Relaxed surfaces of WP3Si (R3m)

Miller indices refer to the conventional cell with roughly a = 3.4 Å, c = 55.0 Å. A slab's termination, or an adsorbate's site, needn't be the most stable one. Unless it was free, the lattice is the bulk crystal's, which may come from another functional.

A (0001) slab (6 P, 2 Si and 2 W atoms), relaxed in r2SCAN:
10
Lattice="3.4278 0 0 -1.7139 2.9685 0 0 0 29.1612" pbc="T T F"
P 0 0 7.371
Si 1.714 0.99 8.394
P 1.714 0.99 10.642
W 0 0 12.074
P 1.714 0.99 13.488
P 1.714 0.99 15.673
W 0 0 17.087
P 1.714 0.99 18.519
Si 1.714 0.99 20.768
P 0 0 21.79
